Relaxed crystal structures

TiMoS (P4/nmm), relaxed in r2SCAN:
{"group": "P4/nmm", "origin": 2, "cell": {"a": 3.243, "c": 9.399}, "sites": [["Mo", "2c", 0.25, 0.25, 0.0747], ["Ti", "2c", 0.75, 0.75, 0.2524], ["S", "2c", 0.25, 0.25, 0.3462]]}

Ti3N2S (P4/nmm), relaxed in r2SCAN:
{"group": "P4/nmm", "origin": 2, "cell": {"a": 3.101, "c": 14.665}, "sites": [["Ti", "2c", 0.25, 0.25, 0.0729], ["N", "2c", 0.75, 0.75, 0.0704], ["Ti", "2c", 0.75, 0.75, 0.2103], ["N", "2c", 0.25, 0.25, 0.2114], ["Ti", "2c", 0.25, 0.25, 0.3454], ["S", "2c", 0.75, 0.75, 0.4068]]}

TiPtH (P4/nmm), relaxed in r2SCAN:
{"group": "P4/nmm", "origin": 2, "cell": {"a": 2.946, "c": 7.821}, "sites": [["Ti", "2c", 0.25, 0.25, 0.1569], ["Pt", "2c", 0.25, 0.25, 0.6346], ["H", "2a", 0.75, 0.25, 0]]}

Ti2Ir3Au (P4/nmm), relaxed in r2SCAN:
{"group": "P4/nmm", "origin": 2, "cell": {"a": 2.93, "c": 21.43}, "sites": [["Ir", "2c", 0.25, 0.25, 0.0479], ["Ti", "2c", 0.75, 0.75, 0.1205], ["Ir", "2c", 0.25, 0.25, 0.2017], ["Ti", "2c", 0.75, 0.75, 0.2847], ["Ir", "2c", 0.25, 0.25, 0.3567], ["Au", "2c", 0.75, 0.75, 0.4532]]}

TiPt2Au (P4/nmm), relaxed in r2SCAN:
{"group": "P4/nmm", "origin": 2, "cell": {"a": 3.907, "c": 8.209}, "sites": [["Pt", "2a", 0.75, 0.25, 0], ["Au", "2b", 0.75, 0.25, 0.5], ["Ti", "2c", 0.25, 0.25, 0.2326], ["Pt", "2c", 0.25, 0.25, 0.7552]]}

TiPtAu (P4/nmm), relaxed in r2SCAN:
{"group": "P4/nmm", "origin": 2, "cell": {"a": 3.372, "c": 8.541}, "sites": [["Pt", "2c", 0.25, 0.25, 0.0911], ["Ti", "2c", 0.75, 0.75, 0.2322], ["Au", "2c", 0.25, 0.25, 0.4117]]}

TiIrPt2 (P4/nmm), relaxed in r2SCAN:
{"group": "P4/nmm", "origin": 2, "cell": {"a": 3.901, "c": 7.824}, "sites": [["Pt", "2a", 0.75, 0.25, 0], ["Ir", "2b", 0.75, 0.25, 0.5], ["Ti", "2c", 0.25, 0.25, 0.2586], ["Pt", "2c", 0.25, 0.25, 0.7466]]}

TiPdPt2 (P4/nmm), relaxed in r2SCAN:
{"group": "P4/nmm", "origin": 2, "cell": {"a": 3.89, "c": 7.95}, "sites": [["Pt", "2a", 0.75, 0.25, 0], ["Pd", "2b", 0.75, 0.25, 0.5], ["Ti", "2c", 0.25, 0.25, 0.2474], ["Pt", "2c", 0.25, 0.25, 0.747]]}
